Relaxed structures: Pnma NiSi(001) on Pnma Ni2Si(100)

6 cells of NiSi(001) on 4 of Ni2Si(100), with [010] along [021]; the film is strained by +3.8% and −2.3% in the plane and −1.0% along its normal. The learned potential PET-MAD placed the film on the substrate, for up to three pairs of terminations. DFT then relaxed up to 6 Å on each side of the interface, with the rest of the substrate held and the rest of the film rigid, and the same atoms of each slab alone.

The interface (140 Ni and 100 Si atoms), relaxed in r2SCAN+rVV10:
240
Lattice="7.396 6.9961 0 -7.396 6.9961 0 0 0 38.4" pbc="T T F"
Ni -6.472 7.453 6.911
Ni -2.774 7.453 6.911
Ni 0.924 7.453 6.911
Ni 4.622 7.453 6.911
Si -2.773 2.733 6.996
Si 0.924 2.733 6.996
Si -2.773 9.729 6.996
Si 0.925 9.729 6.996
Si -4.623 6.284 7.375
Si -0.925 6.284 7.375
Si 2.773 6.284 7.375
Si 6.471 6.284 7.375
Ni -0.925 3.982 7.505
Ni 2.773 3.982 7.505
Ni -0.925 10.978 7.505
Ni 2.773 10.978 7.505
Ni -0.925 1.614 8.067
Ni -4.623 8.61 8.067
Ni -0.925 8.61 8.067
Ni 2.773 8.61 8.067
Ni -2.773 5.438 8.468
Ni 0.925 5.438 8.468
Ni 4.623 5.438 8.468
Ni 0.925 12.434 8.468
Si -6.47 7.743 9.229
Si -2.772 7.743 9.229
Si 0.926 7.743 9.229
Si 4.624 7.743 9.229
Ni -2.773 3.05 9.267
Ni 0.925 3.05 9.267
Ni -2.773 10.046 9.267
Ni 0.925 10.046 9.267
Si -0.923 4.261 9.775
Si 2.775 4.261 9.775
Si -0.923 11.257 9.775
Si 2.775 11.257 9.775
Ni -4.622 6.555 9.853
Ni -0.924 6.555 9.853
Ni 2.774 6.555 9.853
Ni 6.472 6.555 9.853
Ni -0.925 1.965 10.561
Ni -4.623 8.961 10.561
Ni -0.925 8.961 10.561
Ni 2.773 8.961 10.561
Ni -2.774 4.97 10.965
Ni 0.924 4.97 10.965
Ni 4.622 4.97 10.965
Ni 0.924 11.966 10.965
Ni -6.472 7.411 11.538
Ni -2.774 7.411 11.538
Ni 0.924 7.411 11.538
Ni 4.622 7.411 11.538
Si -2.773 2.7 11.744
Si 0.924 2.7 11.744
Si -2.774 9.696 11.744
Si 0.924 9.696 11.744
Si -4.622 6.198 12.148
Si -0.925 6.198 12.148
Si 2.773 6.198 12.148
Si 6.471 6.198 12.148
Ni -0.924 3.917 12.334
Ni 2.773 3.917 12.334
Ni -0.925 10.913 12.334
Ni 2.773 10.913 12.334
Ni -0.906 1.413 12.981
Ni -4.644 8.385 13.009
Ni -0.939 8.444 12.984
Ni 2.791 8.422 12.986
Ni -2.808 5.607 13.434
Ni 0.955 5.596 13.393
Ni 4.622 5.576 13.437
Ni 0.908 12.615 13.459
Ni 0.906 10.096 13.942
Ni -2.797 3.108 14.012
Ni 0.939 3.107 13.986
Ni -2.736 10.1 13.968
Si 0.944 7.843 14.214
Si 4.633 7.81 14.209
Si -6.48 7.828 14.316
Si -2.802 7.847 14.285
Si 2.768 11.347 14.528
Si -0.939 4.33 14.609
Si 2.793 4.31 14.625
Ni -0.922 6.629 14.687
Si -0.889 11.283 14.671
Ni 6.437 6.531 14.9
Ni 2.787 6.585 14.861
Ni -4.646 6.574 14.975
Ni -0.91 2.088 15.336
Ni -4.561 9.113 15.386
Ni 2.664 9.162 15.416
Ni -0.912 9.08 15.46
Ni 0.907 5.027 15.772
Ni 4.635 4.871 15.906
Ni -2.845 4.969 15.919
Ni 1.056 11.764 15.909
Ni 4.599 7.329 16.397
Si -2.829 2.752 16.531
Ni -6.614 7.152 16.495
Ni -2.754 7.477 16.525
Ni 1.033 7.514 16.453
Si 0.865 2.525 16.729
Si -0.923 6.282 16.852
Si -2.798 9.721 16.945
Ni -0.897 3.927 17.124
Si 1.142 9.794 17.124
Ni 2.591 3.861 17.164
Si 2.846 6.134 17.226
Si -4.525 6.021 17.255
Ni -0.848 10.923 17.256
Si 6.207 6.146 17.576
Ni -1.117 1.462 17.659
Ni -4.71 8.322 17.65
Ni 2.976 8.455 17.777
Ni -0.708 8.47 17.895
Ni 0.778 5.703 18.095
Ni 3.014 10.914 18.288
Ni 0.899 12.389 18.36
Ni 4.411 4.835 18.459
Ni -2.318 5.646 18.476
Si -6.664 7.659 18.676
Si 1.236 7.704 18.996
Si 4.674 9.397 18.972
Si -0.459 4.343 19.343
Si -1.656 10.164 19.263
Ni 4.578 7.144 19.405
Ni 0.622 10.196 19.506
Ni -4.408 6.043 19.707
Ni -2.229 8.028 19.747
Ni 2.002 4.649 19.766
Si -4.507 8.287 19.813
Ni -0.617 2.208 19.913
Ni 2.738 8.922 20.189
Ni -1.135 12.248 20.166
Ni -0.102 6.368 20.361
Ni -2.507 3.997 20.476
Ni -3.609 10.107 20.499
Si 2.454 11.088 20.74
Si 3.959 5.344 20.753
Ni -6.366 7.567 20.816
Si -2.46 6.221 20.942
Si -0.173 8.564 20.885
Si 1.294 2.908 20.961
Si 6.124 7.381 21.041
Si 3.661 7.644 21.729
Si 0.021 11.022 21.663
Si 1.209 5.289 21.829
Si -2.525 8.791 21.943
Si -1.282 2.894 21.995
Si -4.929 6.373 21.968
Ni 1.256 7.529 22.394
Ni 3.67 9.863 22.431
Ni -2.349 11.098 22.428
Ni -1.198 5.163 22.473
Ni -4.873 8.707 22.502
Ni -0.058 13.203 22.511
Ni 3.124 5.827 23.036
Ni 0.687 3.451 23.14
Ni -0.556 9.28 23.083
Ni 1.827 11.545 23.079
Ni -3.032 6.928 23.159
Ni 5.522 8.057 23.164
Si 0.552 1.142 23.62
Si 3.111 3.564 23.656
Si -3.136 4.654 23.678
Si 5.49 5.819 23.748
Si -0.629 7.008 23.681
Si 1.814 9.317 23.682
Si -0.576 4.582 24.639
Si 1.889 6.914 24.639
Si -4.274 8.08 24.639
Si 4.354 9.246 24.639
Si -1.809 10.412 24.639
Si 0.656 12.744 24.639
Ni -0.639 2.324 25.199
Ni 1.827 4.656 25.199
Ni -4.337 5.822 25.199
Ni 4.292 6.988 25.199
Ni -1.871 8.154 25.199
Ni 0.594 10.486 25.199
Ni -2.486 4.073 25.883
Ni -0.021 6.405 25.883
Ni -6.184 7.571 25.883
Ni 2.444 8.737 25.883
Ni -3.719 9.903 25.883
Ni -1.254 12.235 25.883
Si 1.273 2.833 26.442
Si 3.739 5.165 26.442
Si -2.425 6.331 26.442
Si 6.204 7.497 26.442
Si 0.041 8.663 26.442
Si 2.506 10.995 26.442
Si -1.273 2.907 27.383
Si 1.192 5.239 27.383
Si -4.971 6.405 27.383
Si 3.657 7.571 27.383
Si -2.506 8.737 27.383
Si -0.041 11.069 27.383
Ni -1.211 5.16 27.945
Ni 1.254 7.493 27.945
Ni -4.909 8.659 27.945
Ni 3.72 9.825 27.945
Ni -2.444 10.991 27.945
Ni 0.022 13.323 27.945
Ni 0.625 3.431 28.619
Ni 3.091 5.763 28.619
Ni -3.073 6.929 28.619
Ni 5.556 8.095 28.619
Ni -0.607 9.261 28.619
Ni 1.858 11.593 28.619
Si 0.539 1.182 29.121
Si 3.004 3.514 29.121
Si -3.159 4.68 29.121
Si 5.47 5.846 29.121
Si -0.694 7.012 29.121
Si 1.772 9.344 29.121
Si -0.584 4.597 30.183
Si 1.882 6.929 30.183
Si -4.282 8.095 30.183
Si 4.347 9.261 30.183
Si -1.816 10.427 30.183
Si 0.649 12.759 30.183
Ni -0.685 2.373 30.625
Ni 1.781 4.705 30.625
Ni -4.383 5.871 30.625
Ni 4.246 7.037 30.625
Ni -1.917 8.203 30.625
Ni 0.548 10.535 30.625
Ni -2.574 4.148 31.28
Ni -0.109 6.48 31.28
Ni -6.272 7.646 31.28
Ni 2.357 8.812 31.28
Ni -3.807 9.978 31.28
Ni -1.341 12.31 31.28
Si 1.295 2.834 31.627
Si 3.76 5.166 31.627
Si -2.403 6.332 31.627
Si 6.225 7.498 31.627
Si 0.062 8.664 31.627
Si 2.527 10.996 31.627

The strained slab of Pnma NiSi(001) alone (60 Ni and 60 Si atoms), relaxed in r2SCAN+rVV10:
120
Lattice="7.396 6.9961 0 -7.396 6.9961 0 0 0 25.6" pbc="T T F"
Si 4.747 8.955 6.514
Si -1.378 10.17 6.51
Si 0.427 12.92 6.893
Si 1.814 7.154 7.005
Si -0.693 4.67 7.084
Ni 4.101 6.942 7.146
Ni -0.556 2.47 7.229
Ni 1.703 4.901 7.195
Ni -4.622 5.912 7.199
Ni -1.952 8.136 7.228
Si -4.242 8.162 7.189
Ni 0.713 10.739 7.15
Ni -2.696 3.882 7.724
Ni 2.733 9.018 7.659
Ni -3.404 10.141 7.65
Ni -1.508 12.096 7.72
Ni -0.113 6.56 7.917
Ni -6.283 7.701 7.92
Si 6.158 7.445 8.141
Si 0.15 8.792 8.142
Si 1.498 2.945 8.195
Si -2.518 6.182 8.173
Si 3.623 5.197 8.402
Si 2.511 11.104 8.433
Si -1.323 2.93 9.299
Si 3.649 7.655 9.271
Si -2.483 8.816 9.293
Si -0.088 11.123 9.267
Si 1.145 5.321 9.378
Si -5.032 6.484 9.389
Ni -1.236 5.189 9.815
Ni 1.273 7.593 9.813
Ni -4.851 8.731 9.824
Ni -0.035 13.366 9.826
Ni 3.732 9.865 9.904
Ni -2.435 11.042 9.887
Ni 0.628 3.437 10.508
Ni -3.038 6.971 10.505
Ni 5.564 8.114 10.519
Ni -0.578 9.292 10.513
Ni 3.122 5.811 10.554
Ni 1.86 11.613 10.569
Si 0.582 1.188 11.06
Si 3.044 3.538 11.096
Si -3.106 4.71 11.097
Si 5.516 5.873 11.104
Si -0.644 7.027 11.058
Si 1.807 9.355 11.101
Si -0.572 4.613 12.046
Si 1.893 6.945 12.046
Si -4.27 8.111 12.046
Si 4.358 9.277 12.046
Si -1.805 10.443 12.046
Si 0.66 12.775 12.046
Ni -0.635 2.355 12.606
Ni 1.831 4.687 12.606
Ni -4.333 5.853 12.606
Ni 4.296 7.019 12.606
Ni -1.868 8.185 12.606
Ni 0.598 10.517 12.606
Ni -2.482 4.104 13.289
Ni -0.017 6.436 13.289
Ni -6.18 7.602 13.289
Ni 2.448 8.768 13.289
Ni -3.715 9.934 13.289
Ni -1.25 12.267 13.289
Si 1.277 2.864 13.848
Si 3.742 5.196 13.848
Si -2.421 6.362 13.848
Si 6.208 7.528 13.848
Si 0.045 8.694 13.848
Si 2.51 11.026 13.848
Si -1.269 2.938 14.79
Si 1.196 5.27 14.79
Si -4.967 6.436 14.79
Si 3.661 7.603 14.79
Si -2.502 8.768 14.79
Si -0.037 11.101 14.79
Ni -1.207 5.192 15.352
Ni 1.258 7.524 15.352
Ni -4.905 8.69 15.352
Ni 3.724 9.856 15.352
Ni -2.44 11.022 15.352
Ni 0.026 13.354 15.352
Ni 0.629 3.462 16.026
Ni 3.095 5.794 16.026
Ni -3.069 6.96 16.026
Ni 5.56 8.126 16.026
Ni -0.603 9.292 16.026
Ni 1.862 11.624 16.026
Si 0.543 1.213 16.527
Si 3.008 3.545 16.527
Si -3.155 4.711 16.527
Si 5.474 5.877 16.527
Si -0.69 7.043 16.527
Si 1.776 9.375 16.527
Si -0.58 4.628 17.59
Si 1.886 6.96 17.59
Si -4.278 8.126 17.59
Si 4.351 9.292 17.59
Si -1.812 10.458 17.59
Si 0.653 12.79 17.59
Ni -0.681 2.404 18.031
Ni 1.784 4.736 18.031
Ni -4.379 5.902 18.031
Ni 4.25 7.068 18.031
Ni -1.913 8.234 18.031
Ni 0.552 10.566 18.031
Ni -2.57 4.179 18.687
Ni -0.105 6.511 18.687
Ni -6.268 7.677 18.687
Ni 2.361 8.843 18.687
Ni -3.803 10.009 18.687
Ni -1.337 12.341 18.687
Si 1.299 2.865 19.033
Si 3.764 5.198 19.033
Si -2.399 6.364 19.033
Si 6.229 7.53 19.033
Si 0.066 8.696 19.033
Si 2.531 11.028 19.033

The interface (140 Ni and 100 Si atoms), relaxed in r2SCAN+rVV10:
240
Lattice="7.396 6.9961 0 -7.396 6.9961 0 0 0 38.4" pbc="T T F"
Ni -2.773 4.843 6.761
Ni 0.925 4.843 6.761
Ni 4.623 4.843 6.761
Ni 0.925 11.839 6.761
Si -2.771 2.627 7.413
Si 0.927 2.627 7.413
Ni -6.47 7.342 7.38
Ni -2.771 7.342 7.38
Ni 0.927 7.342 7.38
Ni 4.625 7.342 7.38
Si -2.771 9.623 7.413
Si 0.927 9.623 7.413
Si -4.62 6.073 7.465
Si -0.922 6.073 7.465
Si 2.776 6.073 7.465
Si -0.922 13.069 7.465
Ni -0.923 3.864 8.071
Ni 2.775 3.864 8.071
Ni -0.923 10.86 8.071
Ni 2.775 10.86 8.071
Ni -0.923 1.465 8.538
Ni -4.621 8.461 8.538
Ni -0.923 8.461 8.538
Ni 2.775 8.461 8.538
Ni -2.771 5.466 9.062
Ni 0.927 5.466 9.062
Ni 4.625 5.466 9.062
Ni 0.927 12.462 9.062
Ni -2.773 3.023 9.704
Ni 0.925 3.023 9.704
Si -6.469 7.728 9.741
Si -2.771 7.728 9.741
Si 0.927 7.728 9.741
Si 4.625 7.728 9.741
Ni -2.773 10.019 9.704
Ni 0.925 10.019 9.704
Si -0.923 4.254 10.304
Si 2.775 4.254 10.304
Si -0.923 11.25 10.304
Si 2.775 11.25 10.304
Ni -4.621 6.543 10.389
Ni -0.923 6.543 10.389
Ni 2.775 6.543 10.389
Ni 6.473 6.543 10.389
Ni -0.926 1.973 11.034
Ni -4.624 8.969 11.034
Ni -0.926 8.969 11.034
Ni 2.772 8.969 11.034
Ni -2.774 4.97 11.476
Ni 0.924 4.97 11.476
Ni 4.622 4.97 11.476
Ni 0.924 11.966 11.476
Ni -6.471 7.415 12.056
Ni -2.773 7.415 12.056
Ni 0.924 7.415 12.056
Ni 4.622 7.415 12.056
Si -2.773 2.7 12.242
Si 0.924 2.7 12.242
Si -2.774 9.696 12.242
Si 0.924 9.696 12.242
Si -4.622 6.198 12.645
Si -0.925 6.198 12.645
Si 2.773 6.198 12.645
Si 6.471 6.198 12.645
Ni -0.924 3.917 12.832
Ni 2.773 3.917 12.832
Ni -0.925 10.913 12.832
Ni 2.773 10.913 12.832
Ni -0.955 1.423 13.519
Ni -4.607 8.42 13.492
Ni -1 8.457 13.496
Ni 2.844 8.458 13.486
Ni 0.929 5.464 13.91
Ni -2.798 5.573 13.93
Ni 4.649 5.592 13.926
Ni 0.908 12.517 13.92
Ni -2.748 3.097 14.443
Si 0.922 7.724 14.417
Ni 0.911 3.03 14.518
Ni 0.906 10.014 14.547
Ni -2.793 10.088 14.462
Si -6.48 7.774 14.648
Si -2.819 7.822 14.836
Si 4.66 7.845 14.882
Si 2.743 11.29 15.033
Si -0.923 11.259 15.107
Si -0.977 4.282 15.17
Si 2.804 4.254 15.169
Ni -0.957 6.571 15.197
Ni 2.801 6.592 15.203
Ni -4.659 6.556 15.334
Ni 6.479 6.567 15.374
Ni -1.01 2.117 16.019
Ni -4.567 9.034 15.954
Ni -1.134 9.059 16.027
Ni 2.984 9.171 15.961
Ni 0.924 4.802 16.387
Ni 4.722 4.887 16.402
Ni 0.932 11.91 16.407
Ni -2.976 4.769 16.46
Ni 0.89 7.354 16.571
Ni -6.528 7.516 16.882
Si 0.937 9.619 16.903
Ni -2.756 7.232 17.095
Ni 4.62 7.324 17.166
Si -0.748 6.133 17.426
Si 2.653 6.053 17.389
Si 0.94 2.76 17.539
Si -4.793 6.166 17.569
Si -0.83 13.088 17.621
Ni 2.933 3.842 17.677
Ni -1.092 3.944 17.771
Si -2.642 9.37 17.833
Si 4.422 9.57 17.781
Ni -0.764 10.757 17.907
Ni 2.359 8.222 18.128
Ni 2.553 10.945 18.167
Ni -0.914 1.536 18.429
Ni -4.729 8.36 18.372
Ni -0.573 8.164 18.455
Si 4.763 4.715 18.763
Si -2.794 5.464 18.752
Si -6.518 7.209 19.171
Si 0.956 9.607 19.419
Si 3.598 7.092 19.548
Ni -0.69 5.774 19.749
Ni -2.762 7.863 19.702
Ni 0.624 11.86 19.713
Si -0.314 3.48 19.777
Ni 5.802 6.613 19.825
Ni 1.943 3.323 19.889
Ni 3.255 9.322 19.981
Ni -4.598 6.181 20.082
Ni -1.201 9.902 20.314
Ni 1.377 7.538 20.441
Ni -2.445 4.062 20.509
Ni 3.714 5.123 20.642
Ni 0.077 1.544 20.752
Si 1.349 5.255 20.937
Si 5.176 8.688 20.949
Si -3.481 9.755 20.9
Si -0.951 7.644 20.967
Si 2.529 11.137 21.013
Si 0.166 13.326 21.292
Si -3.601 7.403 21.822
Si 0.029 10.938 21.92
Si 1.404 2.814 22.032
Si -1.171 5.169 21.992
Si 2.554 8.654 22.042
Si 5.023 6.247 22.07
Ni -2.315 10.97 22.536
Ni -1.097 2.902 22.564
Ni -3.578 5.233 22.561
Ni 2.582 6.384 22.565
Ni -5.97 7.562 22.634
Ni 0.187 8.709 22.555
Ni 0.765 4.63 23.218
Ni -1.712 6.979 23.221
Ni 4.486 8.11 23.239
Ni -4.099 9.216 23.202
Ni 1.961 10.482 23.235
Ni -0.427 12.766 23.34
Si -0.53 1.076 23.807
Si -3.014 3.388 23.777
Si 3.177 4.52 23.756
Si -5.429 5.724 23.836
Si 0.698 6.883 23.804
Si -1.739 9.209 23.811
Si -0.449 3.472 24.761
Si -2.914 5.804 24.761
Si 3.249 6.97 24.761
Si -5.379 8.136 24.761
Si 0.784 9.302 24.761
Si -1.681 11.634 24.761
Ni 1.954 3.398 25.321
Ni -0.511 5.73 25.321
Ni 5.652 6.896 25.321
Ni -2.977 8.062 25.321
Ni 3.187 9.228 25.321
Ni 0.721 11.56 25.321
Ni 0.106 1.649 26.004
Ni -2.359 3.981 26.004
Ni 3.804 5.147 26.004
Ni -4.824 6.313 26.004
Ni 1.339 7.479 26.004
Ni -1.126 9.811 26.004
Si 1.401 5.221 26.563
Si -1.065 7.553 26.563
Si 5.099 8.719 26.563
Si -3.53 9.885 26.563
Si 2.633 11.051 26.563
Si 0.168 13.383 26.563
Si 1.319 2.814 27.505
Si -1.146 5.147 27.505
Si 5.017 6.312 27.505
Si -3.611 7.479 27.505
Si 2.552 8.645 27.505
Si 0.087 10.977 27.505
Ni -1.083 2.893 28.067
Ni -3.549 5.225 28.067
Ni 2.615 6.391 28.067
Ni -6.014 7.557 28.067
Ni 0.149 8.723 28.067
Ni -2.316 11.055 28.067
Ni 0.753 4.623 28.741
Ni -1.712 6.955 28.741
Ni 4.451 8.121 28.741
Ni -4.178 9.287 28.741
Ni 1.986 10.453 28.741
Ni -0.48 12.785 28.741
Si -0.566 1.042 29.242
Si -3.031 3.374 29.242
Si 3.132 4.54 29.242
Si -5.497 5.706 29.242
Si 0.667 6.872 29.242
Si -1.799 9.204 29.242
Si -0.456 3.457 30.305
Si -2.921 5.789 30.305
Si 3.242 6.955 30.305
Si -5.387 8.121 30.305
Si 0.777 9.287 30.305
Si -1.689 11.619 30.305
Ni 1.908 3.349 30.746
Ni -0.557 5.681 30.746
Ni 5.606 6.847 30.746
Ni -3.023 8.013 30.746
Ni 3.141 9.179 30.746
Ni 0.675 11.511 30.746
Ni 0.019 1.574 31.402
Ni -2.446 3.906 31.402
Ni 3.717 5.072 31.402
Ni -4.912 6.238 31.402
Ni 1.252 7.404 31.402
Ni -1.214 9.736 31.402
Si 1.422 5.219 31.748
Si -1.043 7.551 31.748
Si 5.12 8.717 31.748
Si -3.508 9.883 31.748
Si 2.655 11.049 31.748
Si 0.19 13.382 31.748

The interface (140 Ni and 100 Si atoms), relaxed in r2SCAN+rVV10:
240
Lattice="7.396 6.9961 0 -7.396 6.9961 0 0 0 38.4" pbc="T T F"
Ni -0.922 1.722 6.732
Ni -4.62 8.718 6.732
Ni -0.922 8.718 6.732
Ni 2.776 8.718 6.732
Ni -2.772 4.984 7.017
Ni 0.926 4.984 7.017
Ni 4.624 4.984 7.017
Ni 0.926 11.98 7.017
Si -2.772 2.739 7.569
Si 0.926 2.739 7.569
Si -2.772 9.735 7.569
Si 0.926 9.735 7.569
Si -4.62 6.193 7.663
Si -0.922 6.193 7.663
Si 2.775 6.193 7.663
Si 6.473 6.193 7.663
Ni -6.47 7.433 7.781
Ni -2.772 7.433 7.781
Ni 0.926 7.433 7.781
Ni 4.624 7.433 7.781
Ni -0.922 3.917 8.272
Ni 2.776 3.917 8.272
Ni -0.922 10.914 8.272
Ni 2.776 10.914 8.272
Ni -0.923 1.501 9.049
Ni -4.621 8.497 9.049
Ni -0.923 8.497 9.049
Ni 2.775 8.497 9.049
Ni -2.771 5.511 9.373
Ni 0.927 5.511 9.373
Ni 4.625 5.511 9.373
Ni 0.927 12.507 9.373
Ni -2.772 3.04 9.935
Ni 0.925 3.04 9.935
Ni -2.773 10.037 9.935
Ni 0.925 10.037 9.935
Si -6.47 7.736 10.16
Si -2.772 7.736 10.16
Si 0.926 7.736 10.16
Si 4.624 7.736 10.16
Si -0.923 4.264 10.541
Si 2.775 4.264 10.541
Si -0.923 11.26 10.541
Si 2.775 11.26 10.541
Ni -4.621 6.542 10.794
Ni -0.923 6.542 10.794
Ni 2.775 6.542 10.794
Ni 6.473 6.542 10.794
Ni -0.926 2.028 11.417
Ni -4.624 9.024 11.417
Ni -0.926 9.024 11.417
Ni 2.772 9.024 11.417
Ni -2.773 4.943 11.803
Ni 0.925 4.943 11.803
Ni 4.622 4.943 11.803
Ni 0.924 11.939 11.803
Ni -6.471 7.415 12.433
Ni -2.773 7.415 12.433
Ni 0.924 7.415 12.433
Ni 4.622 7.415 12.433
Si -2.773 2.7 12.619
Si 0.924 2.7 12.619
Si -2.774 9.696 12.619
Si 0.924 9.696 12.619
Si -0.941 6.188 12.997
Si 2.766 6.208 13.05
Si 6.497 6.179 13.011
Si -4.625 6.177 13.051
Ni -0.937 3.915 13.223
Ni 2.774 3.918 13.158
Ni -0.912 10.885 13.245
Ni 2.771 10.9 13.279
Ni -0.956 1.424 13.849
Ni -4.599 8.428 13.831
Ni -0.882 8.367 13.906
Ni 2.758 8.442 13.899
Ni 4.698 5.57 14.224
Ni -2.745 5.554 14.28
Ni 0.838 5.636 14.278
Ni 0.904 12.506 14.297
Ni 0.899 3.14 14.802
Ni -2.775 10.087 14.823
Ni -2.782 3.054 14.929
Ni 0.928 10.019 14.943
Si -6.486 7.794 15.012
Si -2.763 7.779 15.118
Si 4.675 7.78 15.16
Si 2.765 4.316 15.377
Si 0.866 7.759 15.364
Si -0.916 4.321 15.497
Ni 2.799 6.577 15.498
Si -0.925 11.287 15.521
Ni -4.637 6.557 15.623
Si 2.747 11.211 15.594
Ni 6.515 6.555 15.817
Ni -0.972 6.546 15.952
Ni -4.811 9.124 16.218
Ni -0.781 2.079 16.295
Ni -0.955 9.054 16.363
Ni 2.655 8.841 16.518
Ni 4.541 5.137 16.64
Ni -2.815 5.013 16.719
Ni 1.071 5.059 16.721
Ni 0.912 11.918 16.817
Si -2.974 9.931 17.097
Ni -6.378 7.417 17.283
Si -2.639 2.804 17.397
Ni 4.659 7.517 17.447
Ni -3.022 7.615 17.37
Si 2.8 6.21 17.657
Si 0.995 2.623 17.789
Ni 0.679 7.509 17.774
Si 0.737 9.793 17.793
Ni -0.798 4.137 17.913
Si -4.586 5.986 17.881
Ni -1.198 11.014 17.979
Ni 2.782 10.709 18.065
Si -1.422 6.366 18.236
Si 6.532 6.465 18.207
Ni 2.808 3.957 18.439
Si 2.947 8.448 18.903
Si 0.897 5.649 19.126
Si -2.756 9.054 19.253
Si -5.753 7.436 19.44
Si -1.706 3.263 19.721
Ni -3.343 6.964 19.785
Ni 5.225 8.038 19.827
Ni -0.571 9.41 19.846
Ni 0.636 3.559 19.883
Ni 3.131 6.169 19.87
Si -0.398 11.61 19.909
Ni 1.964 12.066 19.926
Ni 1.162 7.653 20.346
Ni -1.177 5.39 20.397
Ni -2.617 11.014 20.444
Ni -4.703 9.084 20.468
Ni 3.593 9.981 20.523
Ni -0.055 13.6 20.626
Si -0.079 1.778 21.043
Si 2.531 4.264 21.02
Si -1.228 7.589 20.99
Si 1.335 9.997 20.984
Si -3.557 5.219 21.111
Si 4.943 6.314 21.164
Si 0 4.209 22.023
Si 2.36 6.61 22.012
Si -3.741 7.732 21.99
Si 4.818 8.807 22.024
Si -1.286 9.993 22.008
Si 1.225 12.399 22.095
Ni -2.372 4.097 22.577
Ni 0.005 6.457 22.567
Ni -6.149 7.668 22.601
Ni 2.46 8.814 22.6
Ni -3.668 9.986 22.609
Ni -1.177 12.233 22.59
Ni -0.613 2.367 23.244
Ni -1.827 8.194 23.244
Ni 1.89 4.745 23.253
Ni -4.238 5.894 23.279
Ni 4.331 7.013 23.314
Ni 0.639 10.535 23.254
Si 1.818 2.472 23.823
Si 4.287 4.772 23.847
Si -1.872 5.947 23.834
Si 6.743 7.109 23.821
Si 0.572 8.274 23.822
Si 3.054 10.621 23.825
Si -1.807 3.531 24.785
Si 0.658 5.863 24.785
Si -5.505 7.029 24.785
Si 3.123 8.195 24.785
Si -3.04 9.361 24.785
Si -0.575 11.693 24.785
Ni 0.595 3.605 25.345
Ni 3.061 5.937 25.345
Ni -3.103 7.103 25.345
Ni 5.526 8.269 25.345
Ni -0.637 9.435 25.345
Ni 1.828 11.767 25.345
Ni -1.252 5.354 26.028
Ni 1.213 7.686 26.028
Ni -4.95 8.852 26.028
Ni 3.679 10.018 26.028
Ni -2.485 11.184 26.028
Ni -0.019 13.516 26.028
Si 0.042 1.782 26.587
Si 2.507 4.114 26.587
Si -3.656 5.28 26.587
Si 4.973 6.446 26.587
Si -1.19 7.612 26.587
Si 1.275 9.944 26.587
Si -0.039 4.188 27.529
Si 2.426 6.52 27.529
Si -3.737 7.686 27.529
Si 4.891 8.852 27.529
Si -1.272 10.018 27.529
Si 1.194 12.35 27.529
Ni -2.442 4.11 28.091
Ni 0.023 6.442 28.091
Ni -6.14 7.608 28.091
Ni 2.489 8.774 28.091
Ni -3.675 9.94 28.091
Ni -1.209 12.272 28.091
Ni -0.606 2.38 28.765
Ni 1.86 4.712 28.765
Ni -4.304 5.878 28.765
Ni 4.325 7.044 28.765
Ni -1.838 8.21 28.765
Ni 0.627 10.542 28.765
Si 1.773 2.463 29.266
Si 4.239 4.795 29.266
Si -1.925 5.961 29.266
Si 6.704 7.127 29.266
Si 0.541 8.293 29.266
Si 3.006 10.625 29.266
Si -1.815 3.546 30.328
Si 0.651 5.878 30.328
Si -5.513 7.044 30.328
Si 3.116 8.21 30.328
Si -3.047 9.376 30.328
Si -0.582 11.708 30.328
Ni 0.549 3.654 30.77
Ni 3.015 5.986 30.77
Ni -3.149 7.152 30.77
Ni 5.48 8.318 30.77
Ni -0.683 9.484 30.77
Ni 1.782 11.816 30.77
Ni -1.34 5.429 31.426
Ni 1.126 7.761 31.426
Ni -5.038 8.927 31.426
Ni 3.591 10.093 31.426
Ni -2.572 11.259 31.426
Ni -0.107 13.591 31.426
Si 0.064 1.783 31.772
Si 2.529 4.115 31.772
Si -3.634 5.281 31.772
Si 4.994 6.448 31.772
Si -1.169 7.614 31.772
Si 1.296 9.945 31.772
